Relaxed surfaces of In2AsBi (P-4m2)

Miller indices refer to the conventional cell with roughly a = 4.5 Å, c = 6.4 Å. A slab's termination, or an adsorbate's site, needn't be the most stable one. Unless it was free, the lattice is the bulk crystal's, which may come from another functional.

A (112) slab (7 As, 7 Bi and 14 In atoms), relaxed in r2SCAN+rVV10:
28
Lattice="6.379 0 0 0 9.0601 0 0 0 28.2626" pbc="T T F"
Bi 3.382 2.41 6.898
As 3.255 6.681 7.234
In 2.172 9.004 7.82
In 1.816 4.592 7.946
In 4.742 6.693 9.435
Bi 6.264 0.081 9.546
In 4.57 2.434 9.565
As 6.257 4.517 9.714
As 3.08 2.292 11.816
In 1.552 4.498 11.832
Bi 3.155 6.886 11.851
In 1.454 0.144 11.956
In 4.669 2.213 13.977
As 6.279 0.077 14.131
Bi 6.249 4.607 14.131
In 4.669 7.002 14.286
In 1.454 0.01 16.307
Bi 3.155 2.328 16.412
In 1.552 4.716 16.431
As 3.08 6.923 16.446
As 6.257 4.698 18.549
Bi 6.264 0.074 18.717
In 4.57 6.781 18.698
In 4.742 2.522 18.828
In 1.816 4.623 20.317
In 2.172 0.21 20.443
As 3.255 2.534 21.029
Bi 3.382 6.805 21.365

A (100) slab (3 As, 3 Bi and 6 In atoms), relaxed in r2SCAN+rVV10 with the first 4 atoms held:
12
Lattice="4.5107 0 0 0 6.4338 0 0 0 25.7367" pbc="T T F"
As 0 0 11.741
In 2.255 1.457 11.741
Bi 2.255 3.217 13.996
In 0 4.977 13.996
As 0 6.163 7.099
In 2.255 1.011 7.641
Bi 2.255 3.228 9.452
In 0 5.002 9.487
As 0 0.087 16.167
In 2.255 1.569 16.405
In 0 4.493 17.832
Bi 2.255 3.082 18.902

A (110) slab (5 As, 5 Bi and 10 In atoms), relaxed in r2SCAN+rVV10:
20
Lattice="6.379 0 0 0 6.4338 0 0 0 30.4076" pbc="T T F"
Bi 0.317 2.953 8.5
In 4.593 4.779 8.608
As 2.983 0.247 8.953
In 4.921 1.505 10.406
In 1.467 4.958 10.411
Bi 3.202 3.231 11.961
As 6.372 6.431 12.078
In 1.649 1.448 13.594
In 4.768 4.959 13.626
As 3.206 0 15.204
Bi 0.044 3.217 15.204
In 4.768 1.475 16.782
In 1.649 4.985 16.814
As 6.372 0.002 18.329
Bi 3.202 3.202 18.447
In 1.467 1.476 19.997
In 4.921 4.929 20.001
As 2.983 6.187 21.455
In 4.593 1.655 21.799
Bi 0.317 3.481 21.907

A (311) slab (8 As, 8 Bi and 16 In atoms), relaxed in r2SCAN+rVV10 with the first 12 atoms held:
32
Lattice="7.8574 0 0 -0.0892 11.9631 0 0 0 25.2198" pbc="T T F"
In 5.077 7.758 10.646
As 2.589 6.822 11.027
In 3.986 11.868 11.408
Bi 1.25 11.093 11.723
In 2.488 4.337 12.039
As 0 3.401 12.419
In 1.396 8.447 12.8
Bi 6.518 7.673 13.116
In 7.756 0.916 13.431
As 5.179 11.944 13.812
In 6.664 5.027 14.193
Bi 3.929 4.252 14.508
Bi 0.987 9.294 7.06
As 7.604 1.649 8.133
In 3.17 10.82 8.07
In 2.301 1.494 8.491
Bi 6.258 5.964 8.627
In 0.883 7.28 9.066
In 7.62 11.111 9.103
As 5.159 10.223 9.712
In 6.897 3.458 9.931
Bi 4.095 2.655 10.367
In 5.164 9.532 15.002
As 2.516 8.462 15.27
In 4.375 1.616 15.634
Bi 1.624 0.788 15.804
In 2.029 5.898 15.886
In 0.709 10.076 16.389
As 7.532 5.144 16.731
In 7.597 2.517 16.999
Bi 6.009 10.297 17.739
As 5.588 1.07 17.905

A (210) slab (14 As, 14 Bi and 28 In atoms), relaxed in r2SCAN+rVV10:
56
Lattice="10.0861 0 0 0 12.8675 0 0 0 28.5806" pbc="T T F"
As 4.552 5.896 7.449
Bi 6.766 9.726 7.748
Bi 6.492 3.935 7.764
In 9.335 8.597 8.277
In 2.407 5.219 8.769
In 0.97 10.731 8.895
As 9.823 0.143 9.082
In 5.413 7.676 9.244
As 0.074 6.348 9.408
In 5.349 2.142 9.733
In 7.795 11.448 9.931
Bi 3.28 9.558 10.118
In 7.944 4.88 10.154
Bi 2.744 2.994 10.486
As 6.008 0.08 11.273
In 0.689 1.035 11.329
As 6.127 6.384 11.438
In 1.195 7.913 11.356
Bi 9.051 9.683 12.032
Bi 9.069 3.172 12.215
In 3.983 11.414 12.19
In 4.026 4.935 12.288
In 7.029 1.489 13.325
In 7.203 7.909 13.324
As 1.961 12.748 13.324
As 2.036 6.38 13.354
Bi 5.097 9.659 14.206
In 0.066 4.822 14.324
In 10.02 11.256 14.256
Bi 4.989 3.226 14.375
As 8.05 12.814 15.227
In 2.883 1.476 15.256
As 8.125 6.314 15.256
In 3.057 7.923 15.256
In 6.06 11.369 16.292
In 6.103 4.981 16.391
Bi 1.017 9.605 16.366
Bi 1.035 3.249 16.548
As 3.959 12.817 17.142
In 8.891 1.479 17.225
As 4.078 6.514 17.307
In 9.397 7.469 17.251
Bi 7.342 9.428 18.094
In 2.142 11.313 18.427
Bi 6.806 3.124 18.463
In 2.291 5.014 18.649
In 4.737 8.576 18.848
As 10.012 12.782 19.172
In 4.673 1.242 19.337
As 0.263 6.576 19.498
In 9.116 4.297 19.686
In 7.679 11.653 19.811
In 0.751 2.163 20.304
Bi 3.32 3.293 20.833
Bi 3.594 10.369 20.816
As 5.534 12.329 21.132

A (210) slab (20 As, 20 Bi and 40 In atoms), relaxed in r2SCAN+rVV10:
80
Lattice="10.0861 0 0 0 12.8675 0 0 0 34.6323" pbc="T T F"
As 4.54 5.918 7.45
Bi 6.768 9.724 7.736
Bi 6.48 3.954 7.75
In 9.34 8.614 8.302
In 2.397 5.239 8.766
In 0.961 10.76 8.918
As 9.832 0.176 9.133
In 5.413 7.685 9.256
As 0.079 6.365 9.437
In 5.384 2.154 9.749
In 7.783 11.47 9.907
In 7.924 4.895 10.135
Bi 3.291 9.589 10.105
Bi 2.761 2.998 10.461
As 6.03 0.087 11.3
In 0.728 1.069 11.378
In 1.223 7.945 11.37
As 6.111 6.384 11.453
Bi 9.024 9.671 11.986
Bi 9.063 3.207 12.193
In 3.986 11.424 12.198
In 3.999 4.931 12.293
In 7.187 7.918 13.337
In 7.112 1.452 13.355
As 2.059 6.427 13.384
As 1.976 12.739 13.368
In 10.069 4.964 14.247
Bi 5.098 9.686 14.229
In 9.99 11.24 14.203
Bi 5.044 3.183 14.326
In 2.994 1.435 15.296
As 8.093 6.411 15.336
In 3.12 7.92 15.33
As 8.069 12.777 15.299
Bi 0.972 3.198 16.282
In 6.08 4.95 16.34
Bi 0.994 9.59 16.282
In 6.02 11.381 16.336
In 9.057 1.397 17.275
As 4.072 6.42 17.326
As 3.997 12.854 17.307
In 9.098 7.831 17.358
In 2.049 4.947 18.296
In 1.989 11.384 18.293
Bi 7.075 3.156 18.351
Bi 7.097 9.631 18.351
In 4.949 1.486 19.302
As 0 6.344 19.333
In 5.074 7.868 19.337
As 10.062 12.844 19.297
Bi 3.025 9.617 20.307
Bi 2.971 3.252 20.404
In 8.165 4.806 20.429
In 8.086 11.398 20.386
As 6.01 12.861 21.248
In 0.882 1.485 21.296
As 6.093 6.305 21.265
In 0.957 7.886 21.278
In 4.07 11.365 22.34
In 4.083 4.991 22.435
Bi 9.092 9.64 22.439
Bi 9.131 3.238 22.646
As 1.958 12.818 23.18
In 6.845 1.511 23.262
As 2.039 6.521 23.333
In 7.341 7.503 23.254
Bi 5.308 9.432 24.171
Bi 4.778 3.156 24.527
In 0.145 11.329 24.498
In 0.286 5.036 24.725
In 2.685 8.588 24.883
As 7.99 12.799 25.195
In 2.656 1.251 25.377
As 8.323 6.61 25.499
In 7.108 4.326 25.714
In 5.672 11.673 25.866
In 8.815 2.18 26.33
Bi 1.301 3.29 26.896
Bi 1.589 10.388 26.882
As 3.529 12.351 27.182

A (311) slab (8 As, 8 Bi and 16 In atoms), relaxed in r2SCAN+rVV10 with the first 12 atoms held:
32
Lattice="7.8574 0 0 -0.0892 11.9631 0 0 0 25.2852" pbc="T T F"
In 1.396 6.747 10.777
Bi 6.518 5.972 11.092
In 7.667 11.179 11.408
As 5.179 10.243 11.789
In 6.664 3.326 12.17
Bi 3.929 2.551 12.485
In 5.077 7.758 12.8
As 2.589 6.822 13.181
In 3.986 11.868 13.562
Bi 1.25 11.093 13.877
In 2.488 4.337 14.193
As 0 3.401 14.574
As 4.784 8.682 7.551
Bi 3.652 0.973 7.842
In 6.938 10.086 7.952
In 6.405 0.894 8.527
As 2.353 5.196 8.885
In 4.606 6.508 8.976
In 3.908 10.452 9.396
Bi 1.262 9.375 9.654
In 2.64 2.748 9.881
As 0.096 1.749 10.483
In 1.51 8.491 14.997
Bi 6.541 7.672 15.363
In 0.154 0.93 15.748
In 6.019 4.847 15.795
As 5.445 0.094 15.862
In 4.729 9.599 16.52
In 3.563 1.502 17.024
Bi 3.496 4.38 17.016
As 2.366 9.167 17.468
Bi 1.454 11.729 18.132

A (320) slab (9 As, 9 Bi and 18 In atoms), relaxed in r2SCAN+rVV10 with the first 16 atoms held:
36
Lattice="6.4338 0 0 0 16.2634 0 0 0 27.5958" pbc="T T F"
In 4.977 3.753 11.609
Bi 3.217 11.885 11.609
In 1.457 6.881 12.234
As 0 15.012 12.234
Bi 3.217 1.877 12.86
In 4.977 10.008 12.86
As 0 5.004 13.485
In 1.457 13.136 13.485
In 4.977 0 14.111
Bi 3.217 8.132 14.111
In 1.457 3.128 14.736
As 0 11.259 14.736
In 4.977 6.255 15.362
Bi 3.217 14.387 15.362
As 0 1.251 15.987
In 1.457 9.383 15.987
As 6.14 12.314 8.644
In 1.647 13.927 8.703
Bi 3.448 16.047 8.809
As 6.23 2.271 9.738
In 1.655 3.995 9.813
Bi 3.536 6.009 10.196
In 0.949 10.664 10.301
In 4.843 13.974 10.365
In 1.491 0.563 10.945
As 6.148 8.504 10.979
In 4.879 12.343 16.595
Bi 2.94 4.679 16.826
As 0.214 7.32 17.184
In 4.353 2.261 17.275
In 1.417 15.632 17.258
In 4.748 8.87 17.752
Bi 2.861 10.858 18.202
As 0.178 13.5 18.359
In 4.72 15.041 18.918
Bi 2.904 0.808 19.399

A (320) slab (13 As, 13 Bi and 26 In atoms), relaxed in r2SCAN+rVV10 with the first 16 atoms held:
52
Lattice="6.4338 0 0 0 16.2634 0 0 0 32.6" pbc="T T F"
In 4.977 0 14.111
Bi 3.217 8.132 14.111
In 1.457 3.128 14.736
As 0 11.259 14.736
In 4.977 6.255 15.362
Bi 3.217 14.387 15.362
As 0 1.251 15.987
In 1.457 9.383 15.987
Bi 3.217 4.379 16.613
In 4.977 12.51 16.613
As 0 7.506 17.238
In 1.457 15.638 17.238
In 4.977 2.502 17.864
Bi 3.217 10.634 17.864
In 1.457 5.63 18.489
As 0 13.761 18.489
As 6.156 12.354 8.649
In 1.707 13.917 8.741
Bi 3.46 16.072 8.885
As 6.207 2.301 9.83
In 1.699 3.94 9.829
Bi 3.556 6.025 10.076
In 0.938 10.654 10.26
In 4.878 13.993 10.417
As 6.181 8.466 10.947
In 1.455 0.544 11.003
Bi 3.284 11.778 11.498
In 4.957 3.915 11.633
In 1.547 6.862 12.128
As 0.037 14.954 12.328
Bi 3.234 1.908 12.836
In 5.077 9.909 12.89
As 0.059 5.048 13.51
In 1.538 13.023 13.454
Bi 3.265 0.584 19.139
In 4.983 8.727 19.069
As 0.02 3.735 19.684
In 1.624 12.085 19.834
Bi 3.228 6.871 20.392
In 4.977 14.863 20.417
As 0.042 10.055 20.853
In 1.526 1.948 21.001
In 4.93 4.832 21.567
Bi 3.024 13.423 22.034
As 0.267 16.086 22.125
In 1.392 8.183 22.213
In 4.433 10.945 22.263
In 4.789 1.336 22.716
Bi 2.938 3.354 23.217
As 0.212 6.017 23.319
In 4.69 7.489 23.861
Bi 2.922 9.556 24.376

A (103) slab (14 As, 14 Bi and 28 In atoms), relaxed in r2SCAN+rVV10 with the first 20 atoms held:
56
Lattice="9.0213 0 0 0 14.9836 0 0 0 27.7446" pbc="T T F"
Bi 2.255 2.107 11.451
Bi 6.766 2.107 11.451
As 0 9.599 11.451
As 4.511 9.599 11.451
In 2.255 10.225 12.767
In 6.766 10.225 12.767
In 0 2.863 13.04
In 4.511 2.863 13.04
As 0 5.525 13.388
As 4.511 5.525 13.388
Bi 2.255 13.017 13.388
Bi 6.766 13.017 13.388
In 2.255 6.151 14.704
In 6.766 6.151 14.704
In 0 13.773 14.977
In 4.511 13.773 14.977
As 0 1.451 15.325
As 4.511 1.451 15.325
Bi 2.255 8.943 15.325
Bi 6.766 8.943 15.325
As 0 2.831 7.434
As 4.511 2.829 7.453
Bi 2.252 9.062 7.551
Bi 6.769 9.062 7.551
In 0 0.466 8.253
In 4.511 0.463 8.264
In 2.248 3.527 8.841
In 6.773 3.527 8.841
In 0 10.321 8.904
In 4.511 10.312 8.903
Bi 2.255 6.512 9.367
Bi 6.767 6.512 9.367
As 0 13.226 9.496
As 4.511 13.221 9.504
In 2.252 14.186 10.773
In 6.769 14.186 10.773
In 0 6.956 11.119
In 4.511 6.957 11.118
In 2.293 1.743 16.804
In 6.728 1.743 16.804
In 4.511 9.741 16.845
In 0 9.935 16.821
As 4.511 12.339 17.167
Bi 2.236 4.787 17.336
Bi 6.785 4.787 17.336
As 0 12.561 17.322
In 0 6.411 18.114
In 4.511 6.325 18.16
In 2.359 13.009 18.612
In 6.662 13.009 18.612
As 0 8.754 19.305
As 4.511 8.673 19.357
Bi 2.982 0.732 19.492
Bi 6.04 0.732 19.492
In 2.276 10.242 19.612
In 6.746 10.242 19.612

A (210) slab (14 As, 14 Bi and 28 In atoms), relaxed in r2SCAN+rVV10:
56
Lattice="10.0861 0 0 0 12.8675 0 0 0 28.5806" pbc="T T F"
Bi 8.011 8.888 7.238
In 2.295 12.089 8.055
As 9.987 0.209 8.202
As 9.682 6.876 8.165
Bi 2.871 3.477 8.698
In 4.386 1.06 8.832
In 5.69 8.379 8.832
Bi 2.992 9.416 8.984
In 8.356 11.205 9.122
In 8.151 5.455 9.681
In 1.151 1.55 10.174
In 0.893 7.839 10.321
As 6.136 12.571 10.251
As 5.908 6.43 10.583
In 3.77 4.78 11.095
Bi 9.037 3.159 11.157
In 3.982 11.16 11.182
Bi 9.152 9.728 11.446
In 6.987 1.361 12.162
As 2.114 12.862 12.216
As 1.927 6.348 12.269
In 7.11 7.97 12.447
Bi 5.026 3.226 13.166
In 9.983 4.922 13.26
Bi 4.954 9.587 13.388
In 0.114 11.511 13.385
As 8.06 0.008 14.207
In 3.156 1.349 14.269
In 2.895 7.782 14.312
As 8.077 6.442 14.373
Bi 1.098 3.154 15.193
In 5.937 5.077 15.195
In 6.155 11.356 15.32
Bi 1.025 9.659 15.415
In 9.027 1.536 16.134
As 4.125 12.782 16.312
As 3.938 6.428 16.365
In 9.151 7.794 16.418
Bi 6.986 3.294 17.135
In 2.07 4.726 17.399
Bi 7.101 9.593 17.423
In 2.282 11.213 17.486
As 0.144 12.864 17.997
In 5.159 1.406 18.259
As 10.002 6.137 18.329
In 4.901 7.984 18.407
In 7.987 11.889 18.899
In 7.782 4.771 19.459
Bi 3.059 2.982 19.597
In 0.362 1.946 19.749
In 1.666 7.494 19.748
Bi 3.18 9.911 19.883
As 6.456 0.442 20.416
As 6.151 6.642 20.378
In 3.756 5.655 20.525
Bi 8.126 2.454 21.343

A (101) slab (8 As, 8 Bi and 16 In atoms), relaxed in r2SCAN+rVV10 with the first 12 atoms held:
32
Lattice="7.8574 0 0 0 9.0213 0 0 0 29.2335" pbc="T T F"
As 0.089 0 13.607
Bi 4.018 2.255 13.607
As 0.089 4.511 13.607
Bi 4.018 6.766 13.607
In 1.282 2.255 14.443
In 1.282 6.766 14.443
In 5.459 0 14.617
In 5.459 4.511 14.617
As 5.357 0 17.3
Bi 1.429 2.255 17.3
As 5.357 4.511 17.3
Bi 1.429 6.766 17.3
In 4.814 0 8.6
Bi 6.644 2.32 9.487
Bi 6.644 6.701 9.487
As 2.621 4.511 9.678
As 2.724 0 10.323
In 3.962 2.463 10.745
In 3.962 6.558 10.745
In 7.855 0 10.883
In 0.32 4.511 10.947
In 2.896 4.511 18.24
In 2.891 0 18.303
In 6.532 2.242 18.254
In 6.532 6.779 18.254
As 2.474 0 20.941
As 2.755 4.511 20.933
In 0.042 4.511 21.112
Bi 6.904 1.801 21.161
In 4.041 2.14 21.162
In 4.041 6.881 21.162
Bi 6.904 7.22 21.161

A (114) slab (8 As, 8 Bi and 16 In atoms), relaxed in r2SCAN+rVV10 with the first 13 atoms held:
32
Lattice="6.379 0 0 0 14.2885 0 0 0 26.5323" pbc="T T F"
In 4.784 9.41 10.955
Bi 3.19 4.345 11.538
As 0 11.49 11.538
In 4.784 13.57 12.122
In 1.595 6.562 12.392
Bi 0 1.498 12.975
As 3.19 8.642 12.975
In 1.595 10.722 13.558
In 4.784 3.714 13.828
As 0 5.794 14.411
Bi 3.19 12.938 14.411
In 4.784 7.874 14.994
In 1.595 0.866 15.264
Bi 5.754 12.333 7.413
Bi 3.642 10.327 8.422
As 0.094 2.759 8.561
In 5.079 0.519 8.685
In 1.556 12.097 9.403
In 5.5 4.853 9.858
Bi 0.371 7.457 9.921
As 3.011 14.254 10.229
In 1.595 2.122 10.636
As 3.223 2.965 15.957
Bi 0.11 10.044 15.967
In 1.763 5.175 16.276
In 4.927 12.409 16.626
In 5.633 3.369 17.238
As 6.278 0.384 17.368
Bi 3.65 6.9 17.598
In 2.412 9.471 17.57
In 1.703 13.088 18.095
As 3.54 11.547 18.822
